Relaxed structures from a DFT study of the aqueous oxidation of the Si-Ge bond of Si(GeH3)2F-GeH3 (a cluster model of SiGe) by HO2⁻; 3 further explicit waters, multistep oxidation

They can include metastable forms and fragments. Learned potentials proposed many of the starting structures.

The reactants' complex (1 F, 3 Ge, 16 H, 5 O and 1 Si atoms, charge -1, singlet), relaxed in B3LYP-D4 in a continuum of water:
26
pbc="F F F"
F -1.878 2.77 1.377
Si -0.974 1.355 1.235
Ge -0.847 0.586 3.496
Ge -2.425 0.085 -0.187
Ge 1.073 2.155 0.29
O 0.772 -1.385 -1.427
O 0.098 -2.67 -1.603
O 3.34 -1.937 -1.65
O 0.041 0.044 -3.507
O 0.445 -0.838 1.073
H 0.618 0.391 3.94
H -1.502 1.604 4.46
H -1.578 -0.762 3.67
H -2.17 -1.434 -0.148
H -2.326 0.557 -1.654
H -3.885 0.323 0.267
H 1.026 3.693 0.119
H 1.347 1.534 -1.093
H 2.267 1.82 1.209
H -0.808 -2.477 -1.304
H 3.554 -1.847 -2.59
H 2.355 -1.735 -1.59
H -0.788 0.468 -3.24
H 0.315 -0.495 -2.7
H 0.608 -1.059 0.09
H 1.325 -0.746 1.467

The products' complex (1 F, 3 Ge, 16 H, 5 O and 1 Si atoms, charge -1, singlet), relaxed in B3LYP-D4 in a continuum of water:
26
pbc="F F F"
F 3.207 -0.329 -0.425
Si 1.763 0.417 -0.113
Ge 2.117 1.594 1.954
Ge 1.456 1.929 -1.961
Ge -2.61 1.045 -0.141
O -1.697 -0.116 -1.198
O 0.523 -3.256 -0.565
O -0.613 -1.139 2.339
O -2.229 -2.85 -1.113
O 0.599 -0.665 -0.009
H 2.45 0.634 3.119
H 0.848 2.38 2.354
H 3.273 2.618 1.857
H 2.696 2.822 -2.198
H 0.259 2.872 -1.708
H 1.174 1.171 -3.28
H -3.693 1.64 -1.054
H -3.229 0.256 1.029
H -1.624 2.109 0.369
H 0.696 -3.722 0.266
H -1.534 -0.872 2.205
H -0.17 -0.949 1.468
H -1.305 -3.114 -0.911
H -2.17 -1.868 -1.162
H -0.808 -0.321 -0.78
H 0.622 -2.286 -0.342

An intermediate (1 F, 3 Ge, 16 H, 5 O and 1 Si atoms, charge -1, singlet), relaxed in B3LYP-D4 in a continuum of water:
26
pbc="F F F"
F 0.508 -0.689 -1.769
Si 0.79 0.556 -0.459
Ge 1.197 2.152 1.462
Ge 2.918 1.08 -1.452
Ge -1.138 1.792 -1.194
O -0.416 -3.152 -1.627
O -0.213 -3.253 -0.201
O -2.63 -2.736 0.783
O -1.798 -0.47 2.049
O 0.608 -0.676 0.702
H 2.47 1.842 2.321
H 1.401 3.656 1.083
H 0.071 2.223 2.547
H 3.133 0.597 -2.911
H 3.166 2.609 -1.45
H 4.076 0.468 -0.62
H -0.783 3.288 -1.397
H -2.248 1.775 -0.109
H -1.813 1.317 -2.508
H -0.106 -2.227 -1.802
H -2.422 -1.912 1.295
H -2.942 -3.377 1.441
H -0.899 -0.477 1.639
H -2.228 0.312 1.668
H 0.435 -1.575 0.345
H -1.139 -3.122 0.164

An intermediate (1 F, 3 Ge, 16 H, 5 O and 1 Si atoms, charge -1, singlet), relaxed in B3LYP-D4 in a continuum of water:
26
pbc="F F F"
F 2.159 -0.641 2.066
Si 1.018 -0.206 0.752
Ge 2.805 0.974 -0.337
Ge 0.704 -2.558 0.345
Ge -0.338 0.972 2.348
O -0.188 0.085 -0.65
O -0.368 1.511 -0.898
O -3.095 1.764 -0.579
O -2.726 -0.955 -0.613
O 0.713 -0.756 -3.097
H 4.106 0.128 -0.331
H 2.55 1.362 -1.814
H 3.17 2.288 0.401
H -0.261 -2.956 -0.796
H 0.179 -3.256 1.626
H 2.063 -3.232 0.028
H 0.173 2.412 2.616
H -1.83 1.111 1.963
H -0.314 0.268 3.731
H 0.378 -0.476 -2.21
H -1.774 -0.686 -0.6
H -3.176 0.781 -0.529
H -3.256 2.069 0.327
H -2.865 -1.419 0.226
H -1.342 1.637 -0.753
H 1.512 -0.222 -3.221
